Relaxed structures: F-43m ErAuSn(110) on I-42d CuGaSe2(110)

3 cells of ErAuSn(110) on 2 of CuGaSe2(110), with [1-1-2] along [1-10]; the film is strained by −2.4% and −3.7% in the plane and +2.7% along its normal. The learned potential PET-MAD placed the film on the substrate, for up to three pairs of terminations. DFT then relaxed up to 6 Å on each side of the interface, with the rest of the substrate held and the rest of the film rigid, and the same atoms of each slab alone.

The interface (30 Au, 24 Cu, 30 Er, 24 Ga, 48 Se and 30 Sn atoms), relaxed in r2SCAN+rVV10:
186
Lattice="4.6083 6.4309 0 -8.9742 6.4309 0 0 0 60.48" pbc="T T F"
Se -3.401 2.473 7.027
Se -5.584 8.904 7.027
Se -7.938 5.701 7.369
Se -1.146 5.7 7.369
Ga -5.898 6.819 7.947
Ga 0.893 6.819 7.947
Cu -1.494 3.41 7.972
Cu -3.676 9.841 7.972
Cu -6.474 9.459 9.169
Cu 0.317 9.459 9.169
Se 0.098 2.423 9.381
Se -4.485 5.522 9.377
Se 2.306 5.522 9.377
Ga -2.25 6.434 9.366
Ga 4.541 6.435 9.366
Se -2.085 8.853 9.381
Ga -1.067 3.226 11.337
Cu -5.586 6.423 11.322
Cu 1.205 6.423 11.322
Se -5.537 8.832 11.313
Se 1.254 8.832 11.313
Ga -3.25 9.657 11.337
Se -7.863 5.647 11.357
Se -1.071 5.647 11.357
Cu 0 0 13.316
Se 0.021 2.399 13.331
Ga -4.487 3.215 13.316
Ga 2.304 3.215 13.316
Se -4.448 5.639 13.3
Se 2.343 5.639 13.3
Cu -2.183 6.431 13.316
Se -2.161 8.83 13.331
Se -3.356 2.424 15.309
Cu -1.091 3.215 15.293
Se -1.07 5.615 15.278
Ga -5.579 6.431 15.293
Ga 1.213 6.431 15.293
Se -5.539 8.855 15.309
Cu -3.274 9.646 15.293
Se -3.253 12.045 15.278
Ga 0 0 17.271
Se 0.039 2.424 17.256
Cu -4.487 3.215 17.271
Cu 2.304 3.215 17.271
Se -4.466 5.615 17.287
Se 2.326 5.615 17.287
Ga -2.183 6.431 17.271
Se -2.144 8.855 17.256
Ga -1.091 3.215 19.249
Cu -5.579 6.431 19.249
Cu 1.213 6.431 19.249
Se -5.557 8.83 19.234
Se 1.234 8.83 19.234
Ga -3.274 9.646 19.249
Se -7.843 5.639 19.264
Se -1.052 5.639 19.264
Cu 0 0 21.227
Se 0.021 2.399 21.242
Ga -4.487 3.215 21.227
Ga 2.304 3.215 21.227
Se -4.448 5.639 21.212
Se 2.343 5.639 21.212
Cu -2.183 6.431 21.227
Se -2.161 8.83 21.242
Se -3.356 2.424 23.22
Cu -1.091 3.215 23.205
Se -1.07 5.615 23.19
Ga -5.579 6.431 23.205
Ga 1.213 6.431 23.205
Se -5.539 8.855 23.22
Cu -3.274 9.646 23.205
Se -3.253 12.045 23.19
Cu 2.163 3.262 25.048
Se -4.411 5.618 25.145
Se -2.087 8.849 25.085
Ga 0 0.051 25.188
Se -0.052 2.466 25.24
Cu -4.448 3.221 25.213
Se 2.337 5.637 25.227
Ga -2.096 6.428 25.242
Cu -5.662 6.681 26.912
Ga -3.325 9.68 26.964
Se -5.66 9.075 27.125
Se -7.831 5.687 27.167
Se 1.196 8.78 27.182
Ga -1.17 3.256 27.295
Se -0.864 5.67 27.255
Cu 1.444 6.383 27.378
Se -4.167 5.693 28.594
Se -2.338 8.995 28.98
Ga -4.535 3.285 29.183
Cu -2.004 6.604 29.2
Ga -5.519 7.738 29.221
Se -0.137 2.195 29.259
Se 2.603 5.627 29.385
Cu -3.953 12.521 29.563
Er 2.358 7.991 31.099
Er -5.168 10.324 31.194
Er -3.839 5.865 31.377
Sn -0.92 6.942 31.496
Sn -2.34 11.398 31.469
Au -6.117 7.629 31.603
Au 0.038 9.565 31.632
Sn 0.717 2.857 31.696
Au 1.329 5.423 31.728
Au -1.024 2.173 33.796
Au -3.894 10.766 33.832
Sn -3.232 3.798 33.911
Sn 2.853 5.956 33.915
Au -2.472 6.489 33.871
Er -7.669 7.012 33.924
Sn -4.683 8.119 33.899
Er -1.6 9.159 33.887
Er -0.203 4.89 33.968
Sn 0.524 2.738 36.283
Au 1.324 5.416 36.286
Er -3.897 5.957 36.285
Sn -0.931 7.025 36.283
Au -6.195 7.559 36.286
Er 2.167 8.101 36.285
Au -0.131 9.703 36.286
Er -5.352 10.245 36.285
Sn -2.386 11.312 36.283
Au -0.98 2.2 38.689
Sn -3.235 3.81 38.687
Er -0.138 4.886 38.689
Sn 2.828 5.953 38.687
Au -2.435 6.487 38.689
Er -7.656 7.029 38.689
Sn -4.69 8.097 38.687
Er -1.593 9.173 38.689
Au -3.891 10.775 38.689
Sn 0.524 2.738 41.09
Au 1.324 5.416 41.092
Er -3.897 5.957 41.092
Sn -0.931 7.025 41.09
Au -6.195 7.559 41.092
Er 2.167 8.101 41.092
Au -0.131 9.703 41.092
Er -5.352 10.245 41.092
Sn -2.386 11.312 41.09
Au -0.98 2.2 43.496
Sn -3.235 3.81 43.493
Er -0.138 4.886 43.496
Sn 2.828 5.953 43.493
Au -2.435 6.487 43.496
Er -7.656 7.029 43.496
Sn -4.69 8.097 43.493
Er -1.593 9.173 43.496
Au -3.891 10.775 43.496
Sn 0.524 2.738 45.897
Au 1.324 5.416 45.899
Er -3.897 5.957 45.899
Sn -0.931 7.025 45.897
Au -6.195 7.559 45.899
Er 2.167 8.101 45.899
Au -0.131 9.703 45.899
Er -5.352 10.245 45.899
Sn -2.386 11.312 45.897
Au -0.98 2.2 48.303
Sn -3.235 3.81 48.3
Er -0.138 4.886 48.302
Sn 2.828 5.953 48.3
Au -2.435 6.487 48.303
Er -7.656 7.029 48.302
Sn -4.69 8.097 48.3
Er -1.593 9.173 48.302
Au -3.891 10.775 48.303
Sn 0.554 2.75 50.733
Au 1.351 5.421 50.738
Sn -0.901 7.037 50.733
Au -6.168 7.565 50.738
Au -0.105 9.708 50.738
Sn -2.356 11.324 50.733
Er -3.861 5.964 50.765
Er 2.202 8.108 50.765
Er -5.316 10.251 50.765
Au -1.104 2.157 53.191
Er -0.132 4.889 53.159
Au -2.559 6.445 53.191
Er -7.651 7.033 53.159
Er -1.588 9.176 53.159
Au -4.015 10.732 53.191
Sn -3.301 3.796 53.379
Sn 2.763 5.94 53.379
Sn -4.756 8.084 53.379

The strained slab of F-43m ErAuSn(110) alone (30 Au, 30 Er and 30 Sn atoms), relaxed in r2SCAN+rVV10:
90
Lattice="4.6083 6.4309 0 -8.9742 6.4309 0 0 0 35.84" pbc="T T F"
Sn 0.459 2.78 6.848
Sn -0.996 7.064 6.849
Sn -2.451 11.352 6.848
Au 1.27 5.453 7.196
Er -3.889 6.016 7.159
Au -6.252 7.596 7.193
Er 2.175 8.16 7.157
Au -0.187 9.739 7.194
Er -5.344 10.303 7.158
Au -0.914 2.25 9.5
Sn -3.153 3.871 9.505
Er -0.062 4.933 9.519
Sn 2.911 6.015 9.505
Au -2.37 6.537 9.5
Er -7.581 7.076 9.518
Sn -4.609 8.159 9.505
Er -1.517 9.22 9.518
Au -3.825 10.825 9.5
Er -2.371 1.727 11.912
Sn 0.595 2.795 11.91
Au 1.395 5.472 11.912
Er -3.826 6.014 11.912
Sn -0.86 7.082 11.91
Au -6.124 7.616 11.912
Au -0.06 9.76 11.912
Er -5.281 10.301 11.912
Sn -2.315 11.369 11.91
Au -0.909 2.257 14.316
Sn -3.164 3.866 14.313
Er -0.066 4.942 14.315
Sn 2.9 6.01 14.313
Au -2.364 6.544 14.316
Er -7.585 7.086 14.315
Sn -4.619 8.154 14.313
Er -1.522 9.229 14.315
Au -3.82 10.831 14.316
Er -2.371 1.727 16.719
Sn 0.595 2.795 16.716
Au 1.395 5.472 16.719
Er -3.826 6.014 16.719
Sn -0.86 7.082 16.716
Au -6.124 7.616 16.719
Au -0.06 9.76 16.719
Er -5.281 10.301 16.719
Sn -2.315 11.369 16.716
Au -0.909 2.257 19.122
Sn -3.164 3.866 19.12
Er -0.066 4.942 19.122
Sn 2.9 6.01 19.12
Au -2.364 6.544 19.122
Er -7.585 7.086 19.122
Sn -4.619 8.154 19.12
Er -1.522 9.229 19.122
Au -3.82 10.831 19.122
Er -2.371 1.727 21.526
Sn 0.595 2.795 21.523
Au 1.395 5.472 21.526
Er -3.826 6.014 21.526
Sn -0.86 7.082 21.523
Au -6.124 7.616 21.526
Au -0.06 9.76 21.526
Er -5.281 10.301 21.526
Sn -2.315 11.369 21.523
Au -0.909 2.257 23.929
Sn -3.164 3.866 23.927
Er -0.066 4.942 23.929
Sn 2.9 6.01 23.927
Au -2.364 6.544 23.929
Er -7.585 7.086 23.929
Sn -4.619 8.154 23.927
Er -1.522 9.229 23.929
Au -3.82 10.831 23.929
Er -2.335 1.734 26.392
Sn 0.625 2.807 26.359
Au -4.642 3.334 26.364
Sn -6.894 4.95 26.359
Au 1.422 5.478 26.364
Er -3.79 6.021 26.392
Sn -0.83 7.094 26.359
Au -6.097 7.621 26.364
Er -5.245 10.308 26.392
Au -1.033 2.214 28.818
Er -0.061 4.946 28.785
Au -2.488 6.501 28.818
Er -7.58 7.089 28.785
Er -1.517 9.233 28.785
Au -3.943 10.789 28.818
Sn -3.23 3.853 29.006
Sn 2.834 5.997 29.006
Sn -4.685 8.14 29.006
